Relaxed crystal structures

Ba2Cu2O3 (C2/m), relaxed in r2SCAN:
{"group": "C2/m", "cell": {"a": 13.34, "b": 4.073, "c": 5.584, "beta": 103.07}, "sites": [["Ba", "4i", 0.3659, 0, 0.7061], ["Cu", "4i", 0.0839, 0, 0.7866], ["O", "2a", 0, 0, 0], ["O", "4i", 0.17, 0, 0.59]]}
